Relaxed point defects in Ti3B4 (Immm)

Each is one defect in a periodic cell, named by the atoms that it adds and removes. Nearby atoms may have rearranged, and its site needn't be the most stable one. Unless it was free, the lattice is the bulk crystal's, which may come from another functional.

Ta in place of one Ti atom (B60TaTi44), relaxed in r2SCAN:
105
Lattice="0 9.7685 0 7.583 -4.8842 6.8604 7.583 4.8842 -6.8604" pbc="T T T"
B 7.577 6.521 -5.053
B 7.583 9.768 -5.051
B 7.577 13.016 -5.053
Ti 6.059 4.884 -4.32
Ta 9.1 4.884 -4.312
Ti 6.063 8.143 -4.318
Ti 9.1 8.14 -4.32
Ti 6.063 11.394 -4.318
Ti 9.1 11.397 -4.32
Ti 4.551 3.257 -2.541
Ti 7.578 3.254 -2.537
Ti 10.622 3.254 -2.537
Ti 4.551 6.512 -2.541
Ti 7.578 6.514 -2.537
Ti 10.622 6.514 -2.537
Ti 4.548 9.768 -2.54
Ti 7.584 9.768 -2.539
Ti 10.615 9.768 -2.539
B 3.034 1.629 -1.812
B 6.066 1.627 -1.807
B 9.1 1.627 -1.805
B 12.133 1.627 -1.807
B 3.033 4.884 -1.808
B 6.064 4.884 -1.802
B 9.1 4.884 -1.813
B 12.135 4.884 -1.802
B 3.034 8.139 -1.812
B 6.066 8.141 -1.807
B 9.1 8.142 -1.805
B 12.133 8.141 -1.807
B 1.517 1.631 -0.889
B 4.551 1.629 -0.885
B 7.583 1.626 -0.88
B 10.617 1.626 -0.88
B 13.649 1.629 -0.885
B 1.517 4.884 -0.883
B 4.549 4.884 -0.882
B 7.582 4.884 -0.881
B 10.617 4.884 -0.881
B 13.65 4.884 -0.882
B 1.517 8.138 -0.889
B 4.551 8.14 -0.885
B 7.583 8.143 -0.88
B 10.617 8.143 -0.88
B 13.649 8.14 -0.885
Ti 6.067 0 -0.001
Ti 9.1 0 0.002
Ti 12.132 0 -0.001
Ti 3.035 3.257 -0.001
Ti 6.065 3.255 0.003
Ti 9.1 3.255 0
Ti 12.134 3.255 0.003
Ti 3.035 6.511 -0.001
Ti 6.065 6.513 0.003
Ti 9.1 6.514 0
Ti 12.134 6.513 0.003
Ti 3.037 9.768 -0.007
B 1.517 1.643 0.869
B 4.553 1.629 0.882
B 7.584 1.627 0.884
B 10.615 1.627 0.884
B 13.647 1.629 0.882
B 1.517 4.884 0.883
B 4.55 4.884 0.884
B 7.583 4.884 0.883
B 10.616 4.884 0.883
B 13.65 4.884 0.884
B 1.517 8.125 0.869
B 4.553 8.14 0.882
B 7.584 8.141 0.884
B 10.615 8.141 0.884
B 13.647 8.14 0.882
B 3.039 1.637 1.807
B 6.068 1.629 1.808
B 9.1 1.627 1.81
B 12.132 1.629 1.808
B 3.033 4.884 1.809
B 6.067 4.884 1.809
B 9.1 4.884 1.809
B 12.132 4.884 1.809
B 3.039 8.132 1.807
B 6.068 8.14 1.808
B 9.1 8.141 1.81
B 12.132 8.14 1.808
Ti 4.557 0 2.54
Ti 7.579 0 2.541
Ti 10.62 0 2.541
Ti 4.553 3.259 2.542
Ti 7.583 3.256 2.54
Ti 10.616 3.256 2.54
Ti 4.553 6.51 2.542
Ti 7.583 6.513 2.54
Ti 10.616 6.513 2.54
Ti 6.065 -1.628 4.32
Ti 9.1 -1.626 4.319
Ti 6.065 1.628 4.32
Ti 9.1 1.626 4.319
Ti 6.068 4.884 4.321
Ti 9.1 4.884 4.318
B 7.582 -3.255 5.048
B 7.582 3.255 5.048
B 7.584 0 5.052
Ti 7.581 -1.627 6.859
Ti 7.581 1.627 6.859
Ti 7.579 4.884 6.853

Ta in place of one B atom (B59TaTi45), relaxed in r2SCAN:
105
Lattice="0 9.7685 0 7.583 -4.8842 6.8604 7.583 4.8842 -6.8604" pbc="T T T"
B 7.581 6.544 -5.099
B 7.581 12.992 -5.099
B 7.594 9.768 -5.049
Ti 9.1 4.884 -4.589
Ti 6.114 4.884 -4.311
Ti 6.07 8.146 -4.321
Ti 9.1 8.145 -4.321
Ti 6.07 11.391 -4.321
Ti 9.1 11.392 -4.321
Ti 7.448 3.158 -2.553
Ti 10.751 3.158 -2.553
Ti 7.448 6.61 -2.553
Ti 10.751 6.61 -2.553
Ti 4.541 3.257 -2.537
Ti 4.541 6.512 -2.537
Ti 4.544 9.768 -2.531
Ti 7.593 9.768 -2.524
Ti 10.606 9.768 -2.524
Ta 9.1 4.884 -2.178
B 3.031 1.634 -1.817
B 6.042 1.593 -1.778
B 9.1 1.639 -1.788
B 12.157 1.593 -1.778
B 3.026 4.884 -1.808
B 6.025 4.884 -1.786
B 12.174 4.884 -1.786
B 3.031 8.135 -1.817
B 9.1 8.129 -1.788
B 6.042 8.176 -1.778
B 12.157 8.176 -1.778
B 1.517 1.644 -0.909
B 4.538 1.627 -0.88
B 7.573 1.612 -0.863
B 10.626 1.612 -0.863
B 13.662 1.627 -0.88
B 1.517 4.884 -0.889
B 4.512 4.884 -0.873
B 13.687 4.884 -0.873
B 1.517 8.124 -0.909
B 4.538 8.142 -0.88
B 13.662 8.142 -0.88
B 7.573 8.156 -0.863
B 10.626 8.156 -0.863
B 7.423 4.884 -0.772
B 10.777 4.884 -0.772
Ti 6.054 0 0.018
Ti 9.1 0 0.013
Ti 12.146 0 0.018
Ti 6.034 3.245 0.025
Ti 12.166 3.245 0.025
Ti 3.027 3.267 -0.009
Ti 9.1 3.26 0.032
Ti 3.027 6.501 -0.009
Ti 6.034 6.523 0.025
Ti 9.1 6.508 0.032
Ti 12.166 6.523 0.025
Ti 3.034 9.768 -0.025
B 1.517 1.686 0.839
B 1.517 8.082 0.839
B 4.549 1.632 0.878
B 7.575 1.624 0.894
B 10.625 1.624 0.894
B 13.65 1.632 0.878
B 1.517 4.884 0.878
B 4.535 4.884 0.892
B 7.554 4.884 0.934
B 10.645 4.884 0.934
B 13.665 4.884 0.892
B 4.549 8.136 0.878
B 7.575 8.145 0.894
B 10.625 8.145 0.894
B 13.65 8.136 0.878
B 6.056 1.621 1.821
B 9.1 1.634 1.81
B 12.143 1.621 1.821
B 3.035 1.66 1.762
B 3.022 4.884 1.811
B 6.046 4.884 1.848
B 9.1 4.884 1.823
B 12.153 4.884 1.848
B 3.035 8.108 1.762
B 6.056 8.148 1.821
B 9.1 8.135 1.81
B 12.143 8.148 1.821
Ti 4.502 0 2.55
Ti 7.577 0 2.545
Ti 10.622 0 2.545
Ti 4.546 3.262 2.539
Ti 4.546 6.506 2.539
Ti 7.572 3.253 2.55
Ti 10.627 3.253 2.55
Ti 7.572 6.515 2.55
Ti 10.627 6.515 2.55
Ti 6.076 -1.627 4.323
Ti 9.1 -1.622 4.308
Ti 6.076 1.627 4.323
Ti 9.1 1.622 4.308
Ti 6.072 4.884 4.33
Ti 9.1 4.884 4.317
B 7.585 -3.25 5.043
B 7.585 3.25 5.043
B 7.591 0 5.052
Ti 7.583 4.884 6.836
Ti 7.589 -1.617 6.852
Ti 7.589 1.617 6.852
